Relaxed structures from a DFT study of Au on Si's site in SiC (P63mc)

They can include metastable forms and reference structures, such as a clean host or a free molecule. Learned potentials proposed many of the starting structures, and made any amorphous part.

A periodic cell (AuC200Si199, charge +1, net moment 2 μB), relaxed in r2SCAN:
400
Lattice="15.3893 0 0 -7.6947 13.3275 0 0 0 20.1545" pbc="T T T"
Si 7.694 7.997 -0.002
C 0 0 1.886
C 6.156 0 1.886
C 9.232 0 1.886
C 1.541 2.664 1.884
C 4.621 2.667 1.881
C 7.694 2.666 1.886
C 10.767 2.667 1.881
C 13.848 2.664 1.884
C 0 5.332 1.883
C 3.081 5.333 1.884
C 6.156 5.332 1.888
C 9.232 5.332 1.888
C 12.308 5.333 1.884
C -4.618 7.998 1.888
C -1.543 7.999 1.882
C 1.542 7.999 1.882
C 4.618 7.998 1.888
C 7.694 7.998 1.889
C -6.156 10.663 1.889
C -3.079 10.662 1.886
C 0 10.662 1.886
C 3.078 10.662 1.886
C 6.156 10.663 1.889
C -4.616 13.324 1.882
C 4.615 13.324 1.882
Si 0 1.775 2.508
Si 3.087 1.773 2.498
Si 6.158 1.776 2.513
Si 9.231 1.776 2.513
Si 12.301 1.773 2.498
Si -1.545 4.444 2.502
Si 1.545 4.444 2.501
Si 4.619 4.443 2.513
Si 7.694 4.443 2.516
Si 10.769 4.443 2.513
Si -3.081 7.109 2.513
Si 0 7.116 2.495
Si 3.08 7.109 2.513
Si 6.156 7.109 2.517
Si 9.232 7.109 2.517
Si -4.618 9.774 2.516
Si -1.54 9.775 2.512
Si 1.539 9.775 2.512
Si 4.617 9.774 2.516
Si 7.694 9.774 2.518
Si -6.156 12.439 2.515
Si -3.076 12.438 2.513
Si 0 12.439 2.514
Si 3.076 12.438 2.513
Si 6.155 12.439 2.515
C 0 1.78 4.411
C 3.099 1.767 4.388
C 6.16 1.775 4.41
C 9.229 1.775 4.41
C 12.29 1.767 4.388
C -1.546 4.445 4.402
C 1.546 4.446 4.401
C 4.619 4.442 4.413
C 7.694 4.442 4.414
C 10.77 4.442 4.413
C -3.08 7.109 4.413
C 0 7.129 4.39
C 3.079 7.109 4.413
C 6.156 7.109 4.415
C 9.233 7.109 4.415
C -4.618 9.775 4.414
C -1.54 9.776 4.411
C 1.539 9.776 4.41
C 4.617 9.775 4.414
C 7.694 9.776 4.415
C -6.156 12.442 4.415
C -3.075 12.437 4.41
C 0 12.437 4.412
C 3.074 12.436 4.41
C 6.155 12.442 4.415
Si 0 0.002 5.035
Si 1.558 2.661 4.987
Si 4.627 2.664 5.03
Si 7.694 2.665 5.034
Si 10.762 2.664 5.03
Si 13.83 2.66 4.988
Si 0 5.34 4.971
Si 3.084 5.334 5.032
Si 6.158 5.333 5.037
Si 9.231 5.333 5.037
Si 12.305 5.333 5.032
Si -1.544 8.001 5.027
Si 1.543 8.001 5.027
Si 4.62 7.999 5.036
Si 7.694 7.999 5.037
Si 10.769 7.999 5.036
Si -6.157 10.663 5.036
Si -3.079 10.662 5.033
Si 0 10.662 5.035
Si 3.078 10.662 5.033
Si 6.156 10.663 5.036
Si -4.612 13.324 5.027
Si -1.537 13.326 5.034
Si 1.537 13.326 5.034
Si 4.611 13.324 5.027
C 1.745 2.583 6.842
C 13.643 2.582 6.842
C 0.001 5.526 6.831
C -0.001 0.008 6.93
C 4.654 2.662 6.923
C 7.694 2.663 6.925
C 10.735 2.662 6.923
C 3.09 5.333 6.927
C 6.16 5.334 6.928
C 9.229 5.334 6.928
C 12.299 5.333 6.927
C -1.543 8.014 6.92
C 1.543 8.015 6.92
C 4.621 8 6.928
C 7.694 8 6.928
C 10.768 8 6.928
C -6.157 10.665 6.928
C -3.075 10.663 6.924
C 0 10.662 6.925
C 3.074 10.663 6.924
C 6.156 10.665 6.928
C -4.598 13.317 6.921
C -1.535 13.324 6.925
C 1.534 13.324 6.925
C 4.597 13.316 6.921
Au 0 3.544 7.535
Si 1.553 0.858 7.573
Si 4.63 0.887 7.561
Si 7.694 0.887 7.559
Si 10.758 0.887 7.561
Si 13.835 0.858 7.573
Si 3.136 3.563 7.571
Si 6.172 3.559 7.562
Si 9.216 3.559 7.562
Si 12.253 3.563 7.571
Si -1.578 6.237 7.572
Si 1.578 6.238 7.572
Si 4.63 6.226 7.561
Si 7.695 6.225 7.56
Si 10.76 6.226 7.561
Si -3.091 8.89 7.564
Si 0 8.891 7.563
Si 3.09 8.89 7.564
Si 6.159 8.888 7.56
Si 9.23 8.888 7.56
Si -4.617 11.541 7.563
Si 4.616 11.541 7.563
Si 7.694 11.549 7.562
Si -1.537 11.551 7.56
Si 1.536 11.551 7.56
C 1.544 0.888 9.46
C 4.62 0.888 9.455
C 7.694 0.889 9.454
C 10.769 0.888 9.455
C 13.845 0.888 9.46
C 3.087 3.553 9.46
C 6.159 3.556 9.456
C 9.229 3.556 9.456
C 12.302 3.553 9.46
C -1.54 6.218 9.457
C 1.539 6.219 9.457
C 4.618 6.221 9.456
C 7.694 6.222 9.455
C 10.771 6.221 9.456
C -3.079 8.885 9.455
C 0 8.884 9.455
C 3.079 8.885 9.455
C 6.156 8.887 9.455
C 9.233 8.887 9.455
C -4.616 11.549 9.455
C -1.539 11.55 9.454
C 1.538 11.55 9.454
C 4.615 11.549 9.455
C 7.694 11.554 9.456
C -0.001 3.544 9.677
Si 0 0 10.086
Si 1.57 2.652 10.116
Si 4.627 2.663 10.085
Si 7.694 2.665 10.082
Si 10.762 2.663 10.085
Si 13.819 2.652 10.115
Si 3.084 5.331 10.086
Si 6.158 5.332 10.082
Si 9.231 5.332 10.082
Si 12.305 5.331 10.086
Si 0 5.355 10.115
Si -1.54 8.001 10.083
Si 1.54 8.002 10.083
Si 4.619 7.998 10.082
Si 7.694 7.998 10.081
Si 10.77 7.998 10.082
Si -6.156 10.662 10.082
Si -3.077 10.662 10.081
Si 0 10.663 10.081
Si 3.076 10.662 10.081
Si 6.156 10.662 10.082
Si -4.609 13.324 10.084
Si -1.537 13.326 10.081
Si 1.536 13.326 10.081
Si 4.609 13.324 10.084
C 0 0.001 11.97
C 6.156 -0.001 11.968
C 9.232 -0.001 11.968
C 1.551 2.659 11.997
C 4.62 2.664 11.971
C 7.694 2.665 11.969
C 10.768 2.664 11.971
C 13.837 2.659 11.997
C -3.079 5.331 11.97
C 0 5.342 11.995
C 3.078 5.331 11.97
C 6.156 5.332 11.968
C 9.233 5.332 11.968
C -4.618 7.997 11.968
C -1.54 7.997 11.969
C 1.539 7.997 11.969
C 4.617 7.997 11.968
C 7.694 7.997 11.968
C -6.156 10.663 11.968
C -3.078 10.662 11.967
C 0 10.661 11.967
C 3.077 10.662 11.967
C 6.155 10.663 11.968
C -4.614 13.326 11.97
C 4.614 13.326 11.97
Si 0 1.774 12.61
Si 3.089 1.771 12.614
Si 6.158 1.776 12.602
Si 9.23 1.776 12.602
Si 12.299 1.771 12.614
Si -1.544 4.444 12.611
Si 1.543 4.444 12.611
Si 4.619 4.442 12.602
Si 7.694 4.442 12.6
Si 10.769 4.442 12.602
Si -3.08 7.11 12.601
Si 0 7.119 12.613
Si 3.079 7.11 12.602
Si 6.156 7.109 12.6
Si 9.232 7.109 12.6
Si -4.617 9.774 12.6
Si -1.54 9.775 12.6
Si 1.539 9.775 12.6
Si 4.617 9.774 12.6
Si 7.694 9.774 12.6
Si -6.155 12.438 12.601
Si -3.076 12.437 12.601
Si 0 12.438 12.6
Si 3.075 12.437 12.601
Si 6.154 12.438 12.601
C 0 1.776 14.5
C 3.082 1.775 14.503
C 6.156 1.776 14.495
C 9.232 1.776 14.495
C 12.307 1.775 14.503
C -1.54 4.443 14.501
C 1.54 4.443 14.501
C 4.617 4.442 14.495
C 7.694 4.442 14.494
C 10.772 4.442 14.495
C -3.078 7.108 14.494
C 0 7.112 14.501
C 3.078 7.108 14.494
C 6.156 7.108 14.493
C 9.233 7.108 14.493
C -4.617 9.774 14.493
C -1.539 9.774 14.494
C 1.539 9.774 14.494
C 4.617 9.774 14.493
C 7.694 9.774 14.493
C -6.156 12.439 14.495
C -3.077 12.438 14.494
C 0 12.438 14.493
C 3.077 12.438 14.494
C 6.155 12.439 14.495
Si 6.156 -0.001 15.117
Si 9.233 -0.001 15.117
Si 1.541 2.664 15.121
Si 4.62 2.665 15.12
Si 7.694 2.665 15.118
Si 10.769 2.665 15.12
Si 13.848 2.664 15.121
Si 0 5.333 15.121
Si 3.08 5.332 15.12
Si 6.156 5.332 15.117
Si 9.232 5.332 15.117
Si 12.309 5.332 15.12
Si -4.618 7.997 15.117
Si -1.541 7.999 15.12
Si 1.54 7.999 15.12
Si 4.617 7.997 15.117
Si 7.694 7.997 15.117
Si -6.156 10.662 15.117
Si -3.078 10.662 15.117
Si 0 10.662 15.117
Si 3.078 10.662 15.117
Si 6.156 10.662 15.117
Si -7.695 13.326 15.119
Si -4.616 13.325 15.12
Si 4.615 13.325 15.12
C 0 -0.001 17.006
C 3.078 -0.001 17.007
C 6.156 0 17.005
C 9.233 0 17.005
C 12.311 -0.001 17.007
C -1.54 2.665 17.007
C 1.539 2.665 17.007
C 4.618 2.666 17.007
C 7.694 2.666 17.005
C 10.771 2.666 17.007
C -3.079 5.332 17.006
C 0 5.332 17.007
C 3.079 5.332 17.006
C 6.156 5.332 17.005
C 9.233 5.332 17.005
C -4.618 7.997 17.005
C -1.54 7.997 17.006
C 1.54 7.997 17.006
C 4.617 7.997 17.005
C 7.694 7.997 17.005
C -6.156 10.662 17.005
C -3.078 10.662 17.005
C 0 10.662 17.005
C 3.078 10.662 17.005
C 6.156 10.662 17.005
Si 1.539 0.887 17.635
Si 4.617 0.888 17.634
Si 7.694 0.889 17.634
Si 10.771 0.888 17.634
Si 13.85 0.887 17.635
Si 0 3.554 17.634
Si 3.079 3.554 17.635
Si 6.157 3.555 17.635
Si 9.232 3.555 17.635
Si 12.31 3.554 17.635
Si -1.54 6.22 17.634
Si 1.54 6.22 17.634
Si 4.618 6.22 17.635
Si 7.694 6.22 17.635
Si 10.771 6.22 17.635
Si -3.08 8.886 17.634
Si 0 8.886 17.634
Si 3.079 8.885 17.634
Si 6.156 8.885 17.635
Si 9.233 8.885 17.635
Si -4.617 11.549 17.634
Si 4.617 11.549 17.634
Si 7.694 11.55 17.635
Si -1.539 11.55 17.634
Si 1.539 11.55 17.634
C 1.539 0.888 19.529
C 4.617 0.888 19.529
C 7.694 0.889 19.53
C 10.772 0.888 19.529
C 13.85 0.888 19.529
C 0 3.554 19.529
C 3.078 3.555 19.529
C 6.157 3.556 19.529
C 9.232 3.556 19.529
C 12.31 3.555 19.529
C -1.54 6.22 19.529
C 1.539 6.22 19.529
C 4.618 6.221 19.53
C 7.694 6.221 19.531
C 10.771 6.221 19.53
C -3.08 8.885 19.529
C 0 8.885 19.529
C 3.079 8.885 19.529
C 6.156 8.885 19.531
C 9.233 8.885 19.531
C -4.617 11.549 19.529
C 4.617 11.549 19.529
C -1.539 11.55 19.53
C 1.539 11.55 19.53
C 7.694 11.55 19.531
Si 0 -0.001 20.15
Si 6.156 0 20.15
Si 9.233 0 20.15
Si 1.539 2.665 20.147
Si 4.619 2.667 20.147
Si 10.769 2.667 20.147
Si 13.849 2.665 20.147
Si 0 5.331 20.145
Si 3.08 5.332 20.148
Si 12.309 5.332 20.148
Si -1.541 7.998 20.146
Si 1.541 7.998 20.146
Si 0 10.662 20.15
Si -4.617 13.325 20.147
Si 4.616 13.325 20.147
Si 7.694 2.666 20.15
Si 6.156 5.332 20.152
Si 9.232 5.332 20.152
Si -4.618 7.997 20.152
Si 4.618 7.997 20.152
Si -6.156 10.662 20.152
Si -3.079 10.662 20.15
Si 3.078 10.662 20.15
Si 6.156 10.662 20.152

A periodic cell (AuC200Si199, net moment 3 μB), relaxed in r2SCAN:
400
Lattice="15.3893 0 0 -7.6947 13.3275 0 0 0 20.1545" pbc="T T T"
Si 6.156 5.332 -0.001
Si 9.233 5.332 -0.001
Si -4.618 7.997 -0.001
Si 4.617 7.997 -0.001
Si 7.694 7.997 0
Si -6.156 10.662 -0.001
Si 6.156 10.662 -0.001
C 6.156 0 1.885
C 9.233 0 1.885
C 1.541 2.665 1.885
C 4.621 2.667 1.881
C 7.694 2.666 1.886
C 10.768 2.667 1.881
C 13.848 2.665 1.885
C -3.08 5.332 1.886
C 0 5.334 1.885
C 3.079 5.332 1.886
C 6.156 5.332 1.888
C 9.233 5.332 1.888
C -4.618 7.997 1.888
C -1.543 8 1.881
C 1.542 8 1.881
C 4.617 7.997 1.888
C 7.694 7.997 1.889
C -6.156 10.662 1.888
C -3.079 10.662 1.886
C 0 10.663 1.885
C 3.078 10.662 1.886
C 6.156 10.662 1.888
C -7.695 13.326 1.886
C -4.616 13.323 1.881
C 4.616 13.323 1.881
Si 0 1.775 2.513
Si 3.086 1.772 2.503
Si 6.157 1.777 2.515
Si 9.232 1.777 2.515
Si 12.303 1.772 2.503
Si -1.541 4.444 2.513
Si 1.541 4.444 2.513
Si 4.617 4.443 2.517
Si 7.694 4.443 2.518
Si 10.772 4.443 2.517
Si -3.078 7.109 2.517
Si 0 7.118 2.503
Si 3.078 7.109 2.517
Si 6.156 7.108 2.519
Si 9.233 7.108 2.519
Si -4.617 9.774 2.518
Si -1.54 9.775 2.515
Si 1.539 9.775 2.515
Si 4.616 9.774 2.518
Si 7.694 9.774 2.519
Si -6.156 12.439 2.517
Si -3.077 12.438 2.515
Si 0 12.439 2.516
Si 3.076 12.438 2.515
Si 6.155 12.439 2.517
C 0 1.775 4.409
C 3.097 1.766 4.387
C 6.159 1.776 4.41
C 9.229 1.776 4.41
C 12.291 1.766 4.387
C -1.541 4.444 4.409
C 1.54 4.444 4.409
C 4.617 4.442 4.414
C 7.694 4.443 4.415
C 10.772 4.442 4.414
C -3.078 7.109 4.414
C 0 7.131 4.387
C 3.077 7.109 4.414
C 6.155 7.108 4.415
C 9.233 7.108 4.415
C -4.617 9.774 4.415
C -1.54 9.778 4.41
C 1.539 9.778 4.41
C 4.616 9.774 4.415
C 7.694 9.774 4.415
C -6.155 12.439 4.414
C -3.075 12.437 4.41
C 0 12.439 4.411
C 3.074 12.437 4.41
C 6.155 12.439 4.414
Si 0 0 5.038
Si 6.157 0 5.035
Si 9.232 0 5.035
Si 1.555 2.656 5.003
Si 4.623 2.663 5.033
Si 7.694 2.665 5.036
Si 10.766 2.663 5.033
Si 13.833 2.656 5.003
Si -3.078 5.331 5.038
Si 3.077 5.331 5.038
Si 6.156 5.331 5.038
Si 9.233 5.331 5.038
Si 0 5.351 5.003
Si -4.617 7.997 5.038
Si -1.54 8.003 5.033
Si 1.54 8.003 5.033
Si 4.617 7.997 5.038
Si 7.694 7.997 5.038
Si -6.156 10.662 5.038
Si -3.077 10.663 5.036
Si 0 10.664 5.035
Si 3.077 10.663 5.036
Si 6.155 10.662 5.038
Si -4.612 13.324 5.033
Si 4.611 13.324 5.033
C 1.739 2.55 6.844
C 13.65 2.55 6.844
C 0 5.563 6.844
C 4.648 2.662 6.924
C 7.694 2.664 6.926
C 10.741 2.662 6.924
C 3.081 5.333 6.929
C 6.158 5.333 6.928
C 9.231 5.333 6.928
C 12.307 5.333 6.929
C -1.552 8.026 6.924
C 1.551 8.026 6.924
C 4.619 7.998 6.928
C 7.694 7.997 6.928
C 10.77 7.998 6.928
C -3.077 10.663 6.926
C 0 10.666 6.925
C 3.076 10.663 6.926
C 6.155 10.659 6.928
C 9.233 10.659 6.928
C -4.598 13.303 6.924
C -1.536 13.326 6.925
C 1.535 13.326 6.925
C 4.598 13.303 6.924
C 7.694 13.324 6.929
Au 0 3.554 7.546
Si 1.555 0.857 7.562
Si 4.623 0.885 7.557
Si 7.694 0.888 7.557
Si 10.766 0.885 7.557
Si 13.834 0.857 7.562
Si 3.113 3.556 7.562
Si 6.167 3.556 7.559
Si 9.222 3.556 7.559
Si 12.276 3.556 7.562
Si -1.558 6.25 7.562
Si 1.558 6.25 7.562
Si 4.62 6.222 7.559
Si 7.694 6.222 7.559
Si 10.769 6.222 7.559
Si -3.085 8.895 7.559
Si 0 8.893 7.557
Si 3.085 8.895 7.559
Si 6.157 8.884 7.559
Si 9.232 8.884 7.559
Si -4.613 11.54 7.559
Si 4.612 11.54 7.559
Si 7.694 11.547 7.559
Si -1.538 11.551 7.557
Si 1.538 11.551 7.557
C 1.543 0.886 9.457
C 4.618 0.888 9.454
C 7.694 0.889 9.454
C 10.771 0.888 9.454
C 13.846 0.886 9.457
C 3.082 3.552 9.457
C 6.158 3.555 9.455
C 9.231 3.555 9.455
C 12.307 3.552 9.457
C -1.54 6.225 9.457
C 1.539 6.225 9.457
C 4.617 6.22 9.455
C 7.694 6.22 9.455
C 10.772 6.22 9.455
C -3.08 8.887 9.455
C 0 8.887 9.454
C 3.079 8.887 9.455
C 6.156 8.885 9.455
C 9.233 8.885 9.455
C -4.616 11.548 9.455
C 4.616 11.548 9.455
C -1.539 11.551 9.454
C 1.539 11.551 9.454
C 7.694 11.551 9.455
C 0 3.554 9.685
Si 0 0.001 10.079
Si 6.156 0 10.077
Si 9.232 0 10.077
Si 1.56 2.654 10.109
Si 4.621 2.664 10.08
Si 7.694 2.665 10.079
Si 10.768 2.664 10.08
Si 13.829 2.654 10.109
Si -3.078 5.331 10.079
Si 3.077 5.331 10.079
Si 6.156 5.332 10.078
Si 9.233 5.332 10.078
Si 0 5.356 10.109
Si -4.618 7.997 10.078
Si -1.54 8.001 10.08
Si 1.539 8.001 10.08
Si 4.617 7.997 10.078
Si 7.694 7.997 10.078
Si -6.156 10.662 10.078
Si -3.078 10.663 10.079
Si 0 10.663 10.077
Si 3.077 10.663 10.079
Si 6.156 10.662 10.078
Si -4.614 13.325 10.08
Si 4.613 13.325 10.08
C 0 0.001 11.969
C 6.156 0 11.967
C 9.233 0 11.967
C 1.552 2.658 11.997
C 4.619 2.664 11.97
C 7.694 2.665 11.968
C 10.77 2.664 11.97
C 13.837 2.658 11.997
C -3.078 5.331 11.969
C 0 5.346 11.997
C 3.077 5.331 11.969
C 6.155 5.331 11.968
C 9.233 5.331 11.968
C -4.617 7.997 11.968
C -1.539 8 11.97
C 1.539 8 11.97
C 4.617 7.997 11.968
C 7.694 7.997 11.967
C -6.156 10.662 11.968
C -3.078 10.662 11.968
C 0 10.663 11.967
C 3.077 10.662 11.968
C 6.155 10.662 11.968
C -4.615 13.326 11.97
C 4.614 13.326 11.97
Si 0 1.775 12.607
Si 3.087 1.772 12.612
Si 6.157 1.777 12.599
Si 9.232 1.777 12.599
Si 12.302 1.772 12.612
Si -1.541 4.444 12.607
Si 1.541 4.444 12.607
Si 4.617 4.442 12.599
Si 7.694 4.443 12.598
Si 10.772 4.442 12.599
Si -3.078 7.109 12.599
Si 0 7.119 12.612
Si 3.077 7.109 12.599
Si 6.155 7.108 12.598
Si 9.233 7.108 12.598
Si -4.617 9.774 12.598
Si -1.54 9.776 12.599
Si 1.539 9.776 12.599
Si 4.616 9.774 12.598
Si 7.694 9.774 12.598
Si -6.155 12.439 12.599
Si -3.077 12.438 12.599
Si 0 12.439 12.598
Si 3.076 12.438 12.599
Si 6.155 12.439 12.599
C 0 1.776 14.5
C 3.082 1.775 14.503
C 6.156 1.777 14.494
C 9.232 1.777 14.494
C 12.306 1.775 14.503
C -1.54 4.443 14.5
C 1.54 4.443 14.5
C 4.617 4.442 14.494
C 7.694 4.443 14.493
C 10.772 4.442 14.494
C -3.078 7.109 14.494
C 0 7.114 14.503
C 3.077 7.109 14.494
C 6.156 7.108 14.493
C 9.233 7.108 14.493
C -4.617 9.774 14.493
C -1.539 9.775 14.494
C 1.539 9.775 14.494
C 4.616 9.774 14.493
C 7.694 9.774 14.493
C -6.156 12.439 14.494
C -3.077 12.439 14.494
C 0 12.439 14.493
C 3.077 12.439 14.494
C 6.155 12.439 14.494
Si 0 -0.001 15.118
Si 6.156 0 15.116
Si 9.233 0 15.116
Si 1.54 2.665 15.12
Si 4.619 2.666 15.119
Si 7.694 2.666 15.116
Si 10.77 2.666 15.119
Si 13.848 2.665 15.12
Si -3.079 5.332 15.118
Si 0 5.333 15.12
Si 3.079 5.332 15.118
Si 6.156 5.332 15.116
Si 9.233 5.332 15.116
Si -4.617 7.997 15.116
Si -1.54 7.999 15.119
Si 1.54 7.999 15.119
Si 4.617 7.997 15.116
Si 7.694 7.997 15.116
Si -6.156 10.662 15.116
Si -3.078 10.662 15.116
Si 0 10.663 15.116
Si 3.078 10.662 15.116
Si 6.156 10.662 15.116
Si -4.616 13.326 15.119
Si 4.615 13.326 15.119
C 0 -0.001 17.006
C 3.078 -0.001 17.007
C 6.156 0 17.005
C 9.233 0 17.005
C 12.311 -0.001 17.007
C -1.54 2.665 17.007
C 1.539 2.665 17.007
C 4.618 2.666 17.007
C 7.694 2.666 17.004
C 10.771 2.666 17.007
C -3.079 5.332 17.006
C 0 5.332 17.007
C 3.079 5.332 17.006
C 6.156 5.332 17.005
C 9.233 5.332 17.005
C -4.618 7.997 17.005
C -1.54 7.998 17.007
C 1.54 7.998 17.007
C 4.617 7.997 17.005
C 7.694 7.997 17.005
C -6.156 10.662 17.005
C -3.078 10.662 17.004
C 0 10.663 17.005
C 3.078 10.662 17.004
C 6.156 10.662 17.005
Si 1.539 0.888 17.636
Si 4.617 0.888 17.635
Si 7.694 0.889 17.634
Si 10.772 0.888 17.635
Si 13.85 0.888 17.636
Si 0 3.554 17.636
Si 3.078 3.555 17.636
Si 6.156 3.555 17.635
Si 9.232 3.555 17.635
Si 12.311 3.555 17.636
Si -1.54 6.22 17.636
Si 1.539 6.22 17.636
Si 4.617 6.22 17.635
Si 7.694 6.22 17.635
Si 10.771 6.22 17.635
Si -3.08 8.886 17.635
Si 0 8.886 17.635
Si 3.079 8.886 17.635
Si 6.156 8.885 17.635
Si 9.233 8.885 17.635
Si -4.617 11.549 17.635
Si 4.617 11.549 17.635
Si 7.694 11.55 17.635
Si -1.539 11.551 17.634
Si 1.539 11.551 17.634
C 1.539 0.888 19.53
C 4.617 0.889 19.529
C 7.694 0.889 19.529
C 10.772 0.889 19.529
C 13.85 0.888 19.53
C 0 3.554 19.53
C 3.078 3.555 19.53
C 6.157 3.556 19.529
C 9.232 3.556 19.529
C 12.311 3.555 19.53
C -1.54 6.22 19.53
C 1.539 6.22 19.53
C 4.617 6.22 19.53
C 7.694 6.22 19.531
C 10.771 6.22 19.53
C -3.08 8.886 19.529
C 0 8.886 19.529
C 3.079 8.886 19.529
C 6.156 8.885 19.531
C 9.233 8.885 19.531
C -4.618 11.549 19.529
C 4.617 11.549 19.529
C 7.694 11.55 19.53
C -1.54 11.551 19.529
C 1.539 11.551 19.529
Si 4.619 2.667 20.149
Si 10.77 2.667 20.149
Si -1.541 7.998 20.149
Si 1.541 7.998 20.149
Si -4.617 13.325 20.149
Si 4.616 13.325 20.149
Si 0 -0.001 20.152
Si 6.156 0 20.152
Si 9.233 0 20.152
Si -1.54 2.666 20.151
Si 1.539 2.666 20.151
Si 7.694 2.666 20.152
Si -3.079 5.332 20.152
Si 0 5.332 20.151
Si 3.078 5.332 20.152
Si -3.079 10.662 20.152
Si 0 10.662 20.152
Si 3.078 10.662 20.152
